Relaxed structures from a DFT study of the (20-21)[1-210] symmetric tilt grain boundary in hcp Os

They can include metastable forms and reference structures, such as a clean host or a free molecule. Learned potentials proposed many of the starting structures, and made any amorphous part.

One form of the boundary (Os44), relaxed in r2SCAN:
{"group": "Cmcm", "cell": {"a": 2.738, "b": 17.909, "c": 25.407}, "sites": [["Os", "4c", 0, 0.0928, 0.75], ["Os", "4c", 0, 0.4644, 0.75], ["Os", "8f", 0, 0, 0.1622], ["Os", "8f", 0, 0.0694, 0.0183], ["Os", "8f", 0, 0.1405, 0.1966], ["Os", "8f", 0, 0.162, 0.5641], ["Os", "8f", 0, 0.2324, 0.7026], ["Os", "8f", 0, 0.2331, 0.1148], ["Os", "8f", 0, 0.3027, 0.5259], ["Os", "8f", 0, 0.3727, 0.1556], ["Os", "8f", 0, 0.3957, 0.6093], ["Os", "8f", 0, 0.4652, 0.0713]]}

The cleaved cell (Os44), relaxed in r2SCAN:
44
Lattice="2.738 0 0 -1.369 8.9547 0 0 0 38.4069" pbc="T T F"
Os 0.685 5.073 7.152
Os 2.054 2.847 7.34
Os 2.054 0.303 8.241
Os -0.684 7 8.365
Os 2.054 4.461 9.31
Os 0.685 2.183 9.512
Os -0.684 8.664 10.452
Os 0.685 6.367 10.631
Os 0.685 3.857 11.621
Os 2.054 1.564 11.811
Os 0.685 8.01 12.761
Os -0.684 5.729 12.948
Os 2.054 3.236 13.902
Os 0.685 0.946 14.085
Os -0.684 7.383 15.042
Os 0.685 5.106 15.233
Os 0.685 2.615 16.203
Os 2.054 0.305 16.341
Os 0.685 6.759 17.376
Os -0.684 4.483 17.542
Os 2.054 1.964 18.425
Os -0.684 8.644 18.57
Os 0.685 3.846 19.776
Os -0.684 6.148 19.775
Os -0.684 8.648 20.979
Os 2.054 1.965 21.13
Os -0.684 4.487 22.001
Os 0.685 6.765 22.177
Os 2.054 0.311 23.212
Os 0.685 2.62 23.35
Os 0.685 5.107 24.317
Os -0.684 7.385 24.493
Os 0.685 0.952 25.469
Os 2.054 3.231 25.654
Os -0.684 5.734 26.585
Os 0.685 8.026 26.782
Os 2.054 1.581 27.782
Os 0.685 3.882 27.953
Os 0.685 6.355 28.892
Os -0.684 8.632 29.09
Os 0.685 2.215 30.045
Os -0.684 4.472 30.164
Os -0.684 7.017 31.061
Os 2.054 0.288 31.255
